Relaxed surfaces of Ti5Ga4 (P63/mcm)

Miller indices refer to the conventional cell with roughly a = 7.9 Å, c = 5.5 Å. A slab's termination, or an adsorbate's site, needn't be the most stable one. Unless it was free, the lattice is the bulk crystal's, which may come from another functional.

A (11-22) slab (32 Ga and 40 Ti atoms, net moment 25.2 μB), relaxed in r2SCAN with the first 36 atoms held:
72
Lattice="9.5252 0 0 0 13.5629 0 0 0 22.5501" pbc="T T F"
Ga 3.09 6.781 9.579
Ti 7.719 4.878 9.672
Ti 7.719 8.685 9.672
Ga 2.635 2.579 9.894
Ga 2.635 10.983 9.894
Ti 7.211 0 10.024
Ga 4.632 0 10.16
Ti 9.394 2.26 10.16
Ti 4.632 4.521 10.16
Ga 9.394 6.781 10.16
Ti 4.632 9.042 10.16
Ti 9.394 11.302 10.16
Ti 2.053 0 10.297
Ga 6.628 2.579 10.427
Ga 6.628 10.983 10.427
Ti 1.545 4.878 10.649
Ti 1.545 8.685 10.649
Ga 6.174 6.781 10.742
Ga 9.396 0 11.808
Ti 4.5 1.904 11.901
Ti 4.5 11.659 11.901
Ga 8.942 4.202 12.123
Ga 8.942 9.361 12.123
Ti 3.992 6.781 12.253
Ga 6.176 0 12.39
Ti 1.413 2.26 12.39
Ti 6.176 4.521 12.39
Ga 1.413 6.781 12.39
Ti 6.176 9.042 12.39
Ti 1.413 11.302 12.39
Ti 8.359 6.781 12.527
Ga 3.409 4.202 12.656
Ga 3.409 9.361 12.656
Ti 7.851 1.904 12.878
Ti 7.851 11.659 12.878
Ga 2.955 0 12.971
Ga 3.45 0 7.355
Ga 6.139 0 7.498
Ga 7.895 6.781 7.637
Ti 1.533 1.811 7.672
Ga 5.884 4.293 7.671
Ga 5.884 9.27 7.671
Ti 1.533 11.752 7.672
Ti 1.057 6.781 7.925
Ti 7.782 2.192 7.982
Ti 3.055 4.544 7.962
Ti 3.055 9.019 7.962
Ti 7.782 11.371 7.982
Ga 0.305 4.18 8.12
Ga 0.305 9.383 8.12
Ti 5.286 6.781 8.217
Ga 9.376 0 8.49
Ti 4.788 2.031 8.471
Ti 4.788 11.532 8.471
Ti 1.257 4.75 14.079
Ga 6.194 6.781 14.06
Ti 1.257 8.812 14.079
Ti 0.758 0 14.334
Ga 5.739 2.601 14.431
Ga 5.739 10.962 14.431
Ti 4.988 0 14.625
Ti 2.989 2.238 14.588
Ti 7.788 4.59 14.569
Ti 7.788 8.973 14.569
Ti 2.989 11.325 14.588
Ga 7.675 0 14.913
Ga 0.16 2.489 14.879
Ti 4.512 4.97 14.878
Ti 4.512 8.593 14.878
Ga 0.16 11.074 14.879
Ga 9.431 6.781 15.052
Ga 2.595 6.781 15.196

A (11-22) slab (32 Ga and 40 Ti atoms, net moment 25.1 μB), relaxed in r2SCAN with the first 36 atoms held:
72
Lattice="9.5252 0 0 0 13.5629 0 0 0 22.5501" pbc="T T F"
Ga 3.45 0 6.105
Ga 6.139 0 6.248
Ti 1.533 1.811 6.422
Ga 5.884 4.293 6.421
Ga 7.895 6.781 6.387
Ga 5.884 9.27 6.421
Ti 1.533 11.752 6.422
Ti 7.782 2.192 6.732
Ti 3.055 4.544 6.712
Ti 1.057 6.781 6.675
Ti 3.055 9.019 6.712
Ti 7.782 11.371 6.732
Ga 0.305 4.18 6.87
Ga 0.305 9.383 6.87
Ti 5.286 6.781 6.967
Ga 9.376 0 7.24
Ti 4.788 2.031 7.221
Ti 4.788 11.532 7.221
Ga 3.09 6.781 8.329
Ti 7.719 4.878 8.422
Ti 7.719 8.685 8.422
Ga 2.635 2.579 8.644
Ga 2.635 10.983 8.644
Ti 7.211 0 8.774
Ga 4.632 0 8.91
Ti 9.394 2.26 8.91
Ti 4.632 4.521 8.91
Ga 9.394 6.781 8.91
Ti 4.632 9.042 8.91
Ti 9.394 11.302 8.91
Ti 2.053 0 9.047
Ga 6.628 2.579 9.177
Ga 6.628 10.983 9.177
Ti 1.545 4.878 9.399
Ti 1.545 8.685 9.399
Ga 6.174 6.781 9.492
Ga 9.354 0 10.513
Ti 4.557 1.882 10.714
Ti 4.557 11.681 10.714
Ga 8.903 4.166 10.808
Ga 8.903 9.397 10.808
Ti 1.411 2.214 11.13
Ti 3.947 6.781 11.09
Ti 1.411 11.349 11.13
Ga 6.318 0 11.159
Ti 6.175 4.514 11.228
Ga 1.379 6.781 11.234
Ti 8.311 6.781 11.242
Ti 6.175 9.049 11.228
Ga 3.372 4.172 11.282
Ga 3.372 9.391 11.282
Ga 2.965 0 11.675
Ti 7.98 1.872 11.83
Ti 7.98 11.691 11.83
Ti 1.247 4.694 12.787
Ti 1.247 8.869 12.787
Ga 6.211 6.781 12.869
Ti 0.754 0 13.061
Ga 5.782 2.578 13.244
Ga 5.782 10.985 13.244
Ti 5.014 0 13.348
Ti 3.045 2.222 13.303
Ti 7.837 4.556 13.336
Ti 7.837 9.007 13.336
Ti 3.045 11.341 13.303
Ti 4.481 4.932 13.552
Ti 4.481 8.63 13.552
Ga 0.284 2.469 13.73
Ga 9.461 6.781 13.747
Ga 0.284 11.094 13.73
Ga 7.659 0 13.774
Ga 2.581 6.781 13.878

A (11-22) slab with N added as an adsorbate (32 Ga, 1 N and 40 Ti atoms, net moment 23.4 μB), relaxed in r2SCAN with the first 36 atoms held:
73
Lattice="9.5252 0 0 0 13.5629 0 0 0 22.5501" pbc="T T F"
Ga 3.45 0 6.105
Ga 6.139 0 6.248
Ti 1.533 1.811 6.422
Ga 5.884 4.293 6.421
Ga 7.895 6.781 6.387
Ga 5.884 9.27 6.421
Ti 1.533 11.752 6.422
Ti 7.782 2.192 6.732
Ti 3.055 4.544 6.712
Ti 1.057 6.781 6.675
Ti 3.055 9.019 6.712
Ti 7.782 11.371 6.732
Ga 0.305 4.18 6.87
Ga 0.305 9.383 6.87
Ti 5.286 6.781 6.967
Ga 9.376 0 7.24
Ti 4.788 2.031 7.221
Ti 4.788 11.532 7.221
Ga 3.09 6.781 8.329
Ti 7.719 4.878 8.422
Ti 7.719 8.685 8.422
Ga 2.635 2.579 8.644
Ga 2.635 10.983 8.644
Ti 7.211 0 8.774
Ga 4.632 0 8.91
Ti 9.394 2.26 8.91
Ti 4.632 4.521 8.91
Ga 9.394 6.781 8.91
Ti 4.632 9.042 8.91
Ti 9.394 11.302 8.91
Ti 2.053 0 9.047
Ga 6.628 2.579 9.177
Ga 6.628 10.983 9.177
Ti 1.545 4.878 9.399
Ti 1.545 8.685 9.399
Ga 6.174 6.781 9.492
Ga 9.37 0.021 10.598
Ti 4.607 1.871 10.742
Ti 4.59 11.682 10.722
Ga 8.881 4.099 10.83
Ga 8.918 9.306 10.79
Ti 1.417 2.236 11.136
Ti 3.942 6.762 11.116
Ti 1.414 11.33 11.132
Ga 6.365 0 11.182
Ti 6.181 4.517 11.243
Ti 8.302 6.708 11.237
Ga 1.371 6.823 11.239
Ti 6.166 9.047 11.232
Ga 3.395 4.142 11.279
Ga 3.37 9.401 11.296
Ga 2.979 0.005 11.516
Ti 7.938 11.556 11.64
Ti 7.966 1.824 12.067
Ti 1.295 4.739 12.765
Ti 1.223 8.943 12.802
Ga 6.223 6.788 12.896
Ti 0.976 0.044 13.223
Ti 4.992 0.044 13.344
Ti 3.043 2.091 13.318
Ga 5.721 2.629 13.27
Ti 7.862 4.527 13.347
Ti 7.83 9.049 13.33
Ga 5.782 11.045 13.254
Ti 3.022 11.525 13.333
Ti 4.426 4.989 13.555
Ti 4.505 8.669 13.555
N 2.985 0.026 13.675
Ga 0.364 2.528 13.743
Ga 9.451 6.816 13.72
Ga 0.22 11.162 13.721
Ga 7.781 13.209 13.754
Ga 2.564 6.86 13.873

A (11-22) slab (32 Ga and 40 Ti atoms, net moment 25.6 μB), relaxed in r2SCAN with the first 36 atoms held:
72
Lattice="9.5252 0 0 0 13.5629 0 0 0 22.5501" pbc="T T F"
Ga 3.45 0 6.105
Ga 6.139 0 6.248
Ti 1.533 1.811 6.422
Ga 5.884 4.293 6.421
Ga 7.895 6.781 6.387
Ga 5.884 9.27 6.421
Ti 1.533 11.752 6.422
Ti 7.782 2.192 6.732
Ti 3.055 4.544 6.712
Ti 1.057 6.781 6.675
Ti 3.055 9.019 6.712
Ti 7.782 11.371 6.732
Ga 0.305 4.18 6.87
Ga 0.305 9.383 6.87
Ti 5.286 6.781 6.967
Ga 9.376 0 7.24
Ti 4.788 2.031 7.221
Ti 4.788 11.532 7.221
Ga 3.09 6.781 8.329
Ti 7.719 4.878 8.422
Ti 7.719 8.685 8.422
Ga 2.635 2.579 8.644
Ga 2.635 10.983 8.644
Ti 7.211 0 8.774
Ga 4.632 0 8.91
Ti 9.394 2.26 8.91
Ti 4.632 4.521 8.91
Ga 9.394 6.781 8.91
Ti 4.632 9.042 8.91
Ti 9.394 11.302 8.91
Ti 2.053 0 9.047
Ga 6.628 2.579 9.177
Ga 6.628 10.983 9.177
Ti 1.545 4.878 9.399
Ti 1.545 8.685 9.399
Ga 6.174 6.781 9.492
Ga 9.36 0.024 10.516
Ti 4.581 1.853 10.73
Ti 4.487 11.648 10.684
Ga 8.935 9.291 10.801
Ga 8.92 4.074 10.887
Ti 1.436 2.221 11.118
Ti 3.949 6.737 11.088
Ti 1.421 11.344 11.126
Ti 6.199 4.52 11.23
Ti 8.321 6.696 11.248
Ga 1.385 6.846 11.235
Ti 6.167 9.044 11.217
Ga 6.276 13.478 11.159
Ga 3.411 4.144 11.27
Ga 3.351 9.348 11.304
Ti 7.975 11.573 11.543
Ga 2.953 0.012 11.706
Ti 7.896 1.708 12.002
Ti 1.377 4.818 12.794
Ti 1.203 8.937 12.829
Ga 6.216 6.8 12.873
Ti 0.715 0.072 13.081
Ga 5.739 2.68 13.234
Ga 5.829 11.07 13.2
Ti 3.045 2.258 13.302
Ti 7.831 4.583 13.34
Ti 7.814 9.035 13.326
Ti 3.028 11.36 13.301
Ti 5.048 0.092 13.371
Ga 0.27 2.618 13.61
Ti 4.429 5.014 13.561
Ti 4.544 8.713 13.557
Ga 0.18 11.165 13.71
Ga 9.449 6.833 13.753
Ga 7.695 13.085 13.779
Ga 2.6 6.922 13.914
